Relaxed structures from a DFT study of an ordered monolayer of the carboxylic acid C3H6O2 (R-COOH → RCOO* + H*, R = ethyl, H* on a surface anion) on bare α-Al2O3(0001)

They can include metastable forms, forms that only their symmetry keeps from distorting, and reference structures, such as a clean host or a free molecule. Many lattices were held, and may come from another functional. Learned potentials proposed many of the starting structures, and made any amorphous part.

A free molecule (3 C, 6 H and 2 O atoms), relaxed in rev-vdW-DF2:
11
pbc="F F F"
O 0.49 -0.003 -2.192
C -0.279 -0.001 -1.059
O -1.496 0.002 -1.099
C 0.572 0 0.186
C -0.25 0.002 1.468
H -0.134 -0.003 -2.95
H 1.241 0.876 0.128
H 1.24 -0.877 0.13
H -0.897 0.888 1.52
H 0.411 0.001 2.346
H -0.899 -0.883 1.521

A free molecule (3 C, 6 H and 2 O atoms), relaxed in rev-vdW-DF2:
11
pbc="F F F"
O -0.72 0.548 -1.675
C 0.305 -0.165 -1.113
O 0.842 -1.094 -1.69
C 0.625 0.32 0.277
C -0.414 -0.186 1.292
H -0.89 0.145 -2.554
H 0.643 1.421 0.278
H 1.627 -0.05 0.532
H -0.452 -1.285 1.297
H -0.15 0.15 2.304
H -1.416 0.196 1.052

A slab (8 Al, 3 C, 6 H and 14 O atoms), relaxed in rev-vdW-DF2 with the first 5 atoms held:
31
Lattice="4.4914 -1.5559 0 -0.8983 4.6676 0 0 0 30" pbc="T T F"
Al 0.001 0 1
O 2.917 -0.966 1.137
O 1.299 1.069 1.137
O 3.871 1.453 1.137
Al 0.899 2.593 2.002
Al 2.695 0.518 2.301
O -0.216 1.625 3.303
O 2.299 2.11 3.305
O 0.612 4.044 3.289
Al 0.005 0.002 4.184
Al 0.897 2.587 4.637
O 3.074 -1.053 5.49
O 1.106 0.938 5.507
O -0.609 3.241 5.522
Al 2.704 0.546 6.449
Al 3.518 3.113 6.783
O 4.047 -0.029 7.637
O 2.378 1.989 7.611
O 1.466 -0.453 7.824
Al 0.846 2.481 8.279
H 1.679 0.063 8.712
O 2.027 0.503 10.148
O 0.865 2.428 10.07
C 1.557 1.519 10.703
H 3.573 -0.914 11.771
H -0.622 3.984 11.819
C 1.817 1.797 12.162
C 2.952 2.819 12.285
H 0.896 2.196 12.616
H 2.083 0.854 12.661
H 3.16 3.042 13.343

A slab (8 Al, 3 C, 6 H and 14 O atoms), relaxed in rev-vdW-DF2 with the first 5 atoms held:
31
Lattice="4.4914 -1.5559 0 -0.8983 4.6676 0 0 0 30" pbc="T T F"
Al 0.001 0 1
O 2.917 -0.966 1.137
O 1.299 1.069 1.137
O 3.871 1.453 1.137
Al 0.899 2.593 2.002
Al 2.696 0.52 2.301
O -0.219 1.623 3.304
O 2.3 2.118 3.289
O 0.619 4.044 3.302
Al -0.897 4.664 4.184
Al 0.896 2.599 4.637
O 1.145 0.978 5.491
O 3.854 1.684 5.506
O 2.216 3.576 5.522
Al 2.716 0.496 6.451
Al 0.041 0.065 6.781
O 1.545 -0.383 7.633
O 4.129 0.054 7.619
O 2.468 2.062 7.814
Al 0.832 2.691 8.281
H 2.822 1.641 8.704
O 0.826 2.821 10.073
O 3.071 1.249 10.172
C -0.3 2.891 10.723
H 1.26 0.589 11.835
H 3.998 -1.23 12.024
C -0.204 3.184 12.199
C 0.499 0.026 12.396
H 0.777 2.865 12.577
H 3.498 1.07 12.726
H 0.57 0.292 13.462

A slab (8 Al, 3 C, 6 H and 14 O atoms), relaxed in rev-vdW-DF2 with the first 5 atoms held:
31
Lattice="4.4914 -1.5559 0 -0.8983 4.6676 0 0 0 30" pbc="T T F"
Al 0.001 0 1
O 2.917 -0.966 1.137
O 1.299 1.069 1.137
O 3.871 1.453 1.137
Al 0.899 2.593 2.002
Al 2.697 0.518 2.302
O -0.213 1.62 3.289
O 2.298 2.111 3.302
O 0.617 4.045 3.305
Al 4.489 -1.551 4.181
Al 0.907 2.592 4.639
O 3.127 -1.069 5.507
O 1.098 0.959 5.513
O 3.868 1.626 5.502
Al 2.663 0.515 6.468
Al -0.862 4.598 6.769
O 1.578 -0.474 7.611
O 2.483 1.978 7.657
O 4.165 -0.075 7.804
Al 0.995 2.627 8.28
H 3.803 -0.395 8.724
O 0.779 2.764 10.062
O 3.651 -0.86 10.201
C 1.708 3.371 10.735
H 1.09 0.666 11.838
H 2.813 1.047 12.092
C 1.455 3.597 12.205
C 1.985 0.401 12.422
H 0.646 2.935 12.543
H 2.373 3.35 12.76
H 1.788 0.599 13.488

A slab (24 Al, 6 C, 12 H and 40 O atoms), relaxed in rev-vdW-DF2 with the first 15 atoms held:
82
Lattice="2.6948 7.7793 0 -5.3896 6.2234 0 0 0 30" pbc="T T F"
Al -0.897 4.668 1
Al -5.389 6.224 1
Al -1.796 9.335 1
O -0.621 3.009 1.137
O -2.472 5.258 1.137
O 0.401 5.737 1.137
O -4.091 7.293 1.137
O -1.519 7.677 1.137
O 1.121 8.369 1.137
O -3.37 9.925 1.137
O -0.498 10.404 1.137
O -2.417 12.344 1.137
Al 0.899 2.594 2.002
Al -3.592 4.149 2.002
Al 0.001 7.261 2.002
Al -2.694 6.739 2.302
Al 0.895 9.853 2.303
Al -3.59 11.413 2.302
O -0.211 1.62 3.301
O -2.178 3.663 3.324
O 0.601 4.041 3.298
O -3.882 5.609 3.31
O -1.118 6.293 3.287
O 1.401 6.771 3.296
O -3.091 8.349 3.301
O -0.277 8.711 3.282
O -2.024 10.947 3.321
Al -0.897 4.703 4.201
Al 2.675 7.77 4.211
Al -1.762 9.317 4.213
Al 0.895 2.593 4.528
Al 0.004 7.257 4.655
Al -0.9 11.913 4.66
O -2.293 5.154 5.498
O 0.205 5.604 5.495
O -1.528 7.892 5.47
O 1.3 8.266 5.483
O -0.708 10.274 5.507
O -2.405 12.585 5.524
O -0.527 3.164 5.638
O -4.27 7.248 5.572
O -3.303 9.791 5.597
Al 1.802 5.241 6.518
Al -2.631 6.758 6.504
Al 0.836 9.805 6.608
Al -0.982 4.692 6.824
Al 2.608 7.746 6.831
Al -1.794 9.325 6.867
Al 0.861 2.545 7.16
O -2.094 3.56 7.641
O -2.965 8.197 7.631
O -0.414 1.5 7.675
O 0.588 4.222 7.722
O -1.299 6.212 7.676
O 1.48 6.654 7.652
O -0.305 8.864 7.718
O -2.216 10.881 7.656
O -3.897 5.762 7.761
Al -0.036 7.25 8.321
Al -0.919 11.806 8.327
H 0.685 4.526 8.737
H -3.813 6.275 8.69
O -3.532 4.243 10.101
O 0.797 4.905 10.125
O 0.135 7.074 10.105
O -3.614 6.499 10.167
C -3.398 5.397 10.717
C 0.646 6.02 10.678
H -1.256 4.002 11.874
C 1.077 6.212 12.115
H 1.695 7.127 12.135
H -2.696 10.982 12.11
C -2.963 5.33 12.163
H -2.737 3.172 12.377
H -2.42 6.265 12.372
C -2.146 4.087 12.516
H 1.161 4.123 12.723
H 0.17 6.468 12.693
C -3.583 11.236 12.709
H -3.884 5.373 12.773
H -1.814 4.133 13.565
H -3.265 11.449 13.741

A slab (24 Al, 6 C, 12 H and 40 O atoms), relaxed in rev-vdW-DF2 with the first 15 atoms held:
82
Lattice="2.6948 7.7793 0 -5.3896 6.2234 0 0 0 30" pbc="T T F"
Al -0.897 4.668 1
Al -5.389 6.224 1
Al -1.796 9.335 1
O -0.621 3.009 1.137
O -2.472 5.258 1.137
O 0.401 5.737 1.137
O -4.091 7.293 1.137
O -1.519 7.677 1.137
O 1.121 8.369 1.137
O -3.37 9.925 1.137
O -0.498 10.404 1.137
O -2.417 12.344 1.137
Al 0.899 2.594 2.002
Al -3.592 4.149 2.002
Al 0.001 7.261 2.002
Al -2.694 6.739 2.303
Al 0.894 9.853 2.303
Al -3.59 11.413 2.303
O -0.211 1.619 3.299
O -2.179 3.661 3.324
O 0.6 4.041 3.3
O -3.883 5.609 3.31
O -1.117 6.292 3.286
O 1.4 6.77 3.295
O -3.091 8.352 3.3
O -0.275 8.711 3.28
O -2.026 10.945 3.324
Al -0.9 4.704 4.203
Al 2.673 7.769 4.21
Al -1.755 9.315 4.213
Al 0.892 2.594 4.521
Al 0.007 7.254 4.658
Al -0.906 11.909 4.668
O -2.292 5.15 5.49
O 0.204 5.602 5.499
O -1.532 7.892 5.461
O 1.302 8.267 5.483
O -0.716 10.272 5.508
O -2.411 12.586 5.523
O -0.531 3.158 5.642
O -4.268 7.25 5.566
O -3.319 9.78 5.62
Al 1.802 5.243 6.535
Al -2.622 6.755 6.472
Al 0.831 9.81 6.621
Al -0.997 4.688 6.834
Al 2.603 7.738 6.829
Al -1.802 9.333 6.884
Al 0.861 2.549 7.123
O -2.977 8.178 7.64
O -0.4 1.497 7.677
O -2.102 3.566 7.658
O 0.581 4.217 7.723
O -3.888 5.722 7.741
O -1.305 6.218 7.665
O 1.476 6.656 7.664
O -0.304 8.848 7.695
O -2.216 10.898 7.658
Al -0.042 7.247 8.324
H -3.757 6.331 8.506
Al -0.903 11.708 8.491
H 0.652 4.503 8.738
O 0.042 7.042 10.113
O -0.737 10.467 10.085
O -3.57 4.858 10.175
O 0.649 4.855 10.158
C 0.397 5.948 10.721
C -0.729 11.507 10.807
C 0.508 6.061 12.226
C -0.552 11.476 12.296
H 1.276 6.831 12.424
H 0.654 9.672 12.394
H -2.441 4.411 12.538
H -3.615 10.543 12.548
H -0.437 6.5 12.589
H -1.08 9.387 12.59
H -1.467 11.909 12.738
H 0.052 3.997 12.752
C -0.264 10.08 12.84
C 0.836 4.748 12.928
H -0.145 10.108 13.933
H 0.933 4.901 14.013

A slab (24 Al, 6 C, 12 H and 40 O atoms), relaxed in rev-vdW-DF2 with the first 15 atoms held:
82
Lattice="1.7966 12.4468 0 -4.4914 1.5559 0 0 0 30" pbc="T T F"
Al -4.49 1.556 1
Al -0.897 4.668 1
Al -1.796 9.335 1
O -1.574 0.59 1.137
O -3.192 2.625 1.137
O -0.621 3.009 1.137
O -2.472 5.258 1.137
O 0.401 5.737 1.137
O -1.519 7.677 1.137
O 1.121 8.369 1.137
O -0.498 10.404 1.137
O -2.417 12.344 1.137
Al -3.592 4.149 2.002
Al 0.001 7.261 2.002
Al -0.897 11.929 2.002
Al -1.796 2.072 2.3
Al -2.692 6.746 2.302
Al 0.897 9.854 2.305
O -0.211 1.619 3.302
O -2.185 3.665 3.303
O -3.872 5.598 3.296
O -1.117 6.287 3.304
O -3.095 8.341 3.293
O -0.287 8.711 3.299
O -2.021 10.962 3.302
O 0.5 11.452 3.296
O -1.183 13.384 3.3
Al -0.884 4.67 4.191
Al -1.802 9.339 4.186
Al 1.793 12.438 4.187
Al -3.583 4.139 4.607
Al -0.007 7.275 4.645
Al -0.907 11.924 4.644
O -1.405 0.504 5.504
O -3.371 2.52 5.53
O -0.593 3.224 5.512
O -2.288 5.136 5.502
O 0.232 5.637 5.503
O -1.554 7.897 5.499
O -3.198 9.804 5.536
O -0.676 10.295 5.483
O -2.417 12.573 5.525
Al -2.68 6.726 6.441
Al -1.769 2.096 6.455
Al 0.887 9.852 6.548
Al -0.885 4.714 6.81
Al -1.787 9.375 6.767
Al 1.74 12.428 6.777
O -1.285 6.262 7.619
O -0.305 8.917 7.65
O -2.973 1.106 7.741
O -0.398 1.522 7.677
O -2.017 3.554 7.669
O -3.853 5.842 7.678
O -2.194 10.871 7.662
O 0.644 11.348 7.68
O -2.952 8.251 7.813
Al -3.596 4.174 7.866
Al -0.089 7.336 8.292
Al -0.899 11.81 8.298
H -2.964 1.587 8.665
H -2.592 7.832 8.694
O -0.1 7.402 10.08
O -1.015 12.046 10.077
O -3.192 1.824 10.181
O -2.347 7.355 10.184
C -1.227 7.315 10.735
C -1.392 13.133 10.708
H 0.635 10.661 11.593
H -2.663 10.914 11.789
C -1.854 12.915 12.128
C -1.08 7.134 12.227
C -2.992 11.884 12.19
H -0.641 6.132 12.371
H -3.955 1.439 12.543
H -0.306 7.842 12.564
H -3.129 6.577 12.668
H -0.989 12.55 12.709
H -2.779 8.301 12.895
C -2.369 7.29 13.017
H 1.17 10.188 13.232
H -2.192 7.114 14.088

A slab (16 Al, 3 C, 6 H and 26 O atoms), relaxed in rev-vdW-DF2 with the first 10 atoms held:
51
Lattice="2.6948 7.7793 0 -4.4914 1.5559 0 0 0 30" pbc="T T F"
Al -4.49 1.556 1
Al -0.897 4.668 1
O -1.574 0.59 1.137
O -3.192 2.625 1.137
O -0.621 3.009 1.137
O -2.472 5.258 1.137
O 0.401 5.737 1.137
O -1.519 7.677 1.137
Al -3.592 4.149 2.002
Al 0.001 7.261 2.002
Al -1.796 2.073 2.304
Al -2.693 6.744 2.301
O -0.211 1.622 3.296
O -2.19 3.67 3.304
O 0.619 4.044 3.305
O -1.116 6.286 3.296
O 1.397 6.778 3.298
O -0.286 8.716 3.3
Al -0.005 0.001 4.199
Al -0.895 4.67 4.184
Al -3.587 4.14 4.621
Al 0.004 7.271 4.634
O -1.376 0.481 5.491
O -3.364 2.526 5.524
O -0.61 3.204 5.518
O -2.29 5.157 5.528
O 0.193 5.632 5.512
O -1.522 7.87 5.497
Al -1.795 2.035 6.523
Al 1.77 5.22 6.46
Al -0.874 4.641 6.771
Al -1.783 9.296 6.804
O 1.564 6.646 7.647
O -2.952 1.101 7.659
O -0.401 1.487 7.703
O -1.99 3.566 7.695
O 0.655 4.239 7.671
O -1.253 6.209 7.74
Al -3.591 4.116 7.867
Al 0.112 7.32 8.292
H -1.708 6.014 8.659
O -0.025 7.088 10.071
O -1.868 5.788 10.178
C -0.852 6.3 10.708
C -0.508 5.99 12.147
H 1.538 6.723 12.145
H -0.245 4.915 12.156
H -1.438 6.071 12.733
C 0.62 6.827 12.74
H 0.357 7.895 12.757
H 0.833 6.509 13.772

A slab (16 Al, 3 C, 6 H and 26 O atoms), relaxed in rev-vdW-DF2 with the first 10 atoms held:
51
Lattice="2.6948 7.7793 0 -4.4914 1.5559 0 0 0 30" pbc="T T F"
Al -4.49 1.556 1
Al -0.897 4.668 1
O -1.574 0.59 1.137
O -3.192 2.625 1.137
O -0.621 3.009 1.137
O -2.472 5.258 1.137
O 0.401 5.737 1.137
O -1.519 7.677 1.137
Al -3.592 4.149 2.002
Al 0.001 7.261 2.002
Al -1.794 2.07 2.302
Al 1.797 5.191 2.302
O -0.212 1.608 3.303
O -2.197 3.656 3.289
O 0.609 4.042 3.275
O -1.115 6.301 3.287
O 1.402 6.793 3.309
O -0.272 8.722 3.331
Al -0.903 4.677 4.154
Al 2.691 7.774 4.23
Al 0.901 2.601 4.614
Al 0.006 7.258 4.656
O -2.269 5.122 5.448
O -0.625 3.175 5.464
O 0.262 5.604 5.451
O -1.507 7.915 5.524
O -1.366 0.506 5.578
O -3.44 2.546 5.567
Al -1.882 2.095 6.35
Al -2.66 6.741 6.47
Al -0.819 4.607 6.709
Al -4.442 1.545 6.945
O -1.281 6.129 7.52
O -1.887 3.442 7.629
O 0.676 4.233 7.616
O -2.85 1.045 7.713
O 1.58 6.686 7.757
O -0.009 1.571 8.208
Al -0.055 7.125 8.22
Al -3.138 4.395 8.354
H -0.891 1.874 8.522
O -2.302 5.013 9.907
O -0.566 6.541 9.959
C -1.294 5.608 10.444
H -0.704 4.054 11.733
C -0.94 5.129 11.839
H 1.113 5.842 11.896
H -1.865 5.161 12.441
C 0.202 5.88 12.511
H -0.05 6.94 12.655
H 0.423 5.442 13.496

A slab (16 Al, 3 C, 6 H and 26 O atoms), relaxed in rev-vdW-DF2 with the first 10 atoms held:
51
Lattice="2.6948 7.7793 0 -4.4914 1.5559 0 0 0 30" pbc="T T F"
Al -4.49 1.556 1
Al -0.897 4.668 1
O -1.574 0.59 1.137
O -3.192 2.625 1.137
O -0.621 3.009 1.137
O -2.472 5.258 1.137
O 0.401 5.737 1.137
O -1.519 7.677 1.137
Al -3.592 4.149 2.002
Al 0.001 7.261 2.002
Al -1.792 2.078 2.307
Al -2.695 6.739 2.301
O -0.228 1.615 3.311
O -2.207 3.671 3.286
O 0.61 4.066 3.31
O -1.099 6.284 3.288
O 1.43 6.778 3.326
O -0.281 8.704 3.301
Al -4.461 1.571 4.25
Al -0.929 4.655 4.195
Al 0.019 7.259 4.535
Al 0.895 2.597 4.668
O -3.385 2.51 5.499
O -0.638 3.238 5.479
O -2.27 5.175 5.486
O 0.216 5.722 5.59
O -1.412 7.815 5.588
O 1.265 8.214 5.577
Al 1.784 5.156 6.541
Al -1.785 2.127 6.604
Al -0.89 4.594 6.807
Al -4.443 1.614 6.919
Al 0.064 7.286 7.212
O 0.646 4.211 7.632
O 1.605 6.652 7.646
O -2.92 1.135 7.684
O -0.358 1.6 7.684
O -2.061 3.603 7.672
O -1.247 6.185 7.715
Al 0.903 2.62 8.31
H -1.505 6.023 8.767
O -3.405 4.293 10.097
O -1.638 5.716 10.11
C -2.421 4.916 10.682
H -1.066 2.776 11.732
H -2.801 2.487 11.992
C -2.221 4.587 12.14
C -1.941 3.086 12.323
H -1.393 5.202 12.519
H -3.14 4.866 12.683
H -1.744 2.861 13.382
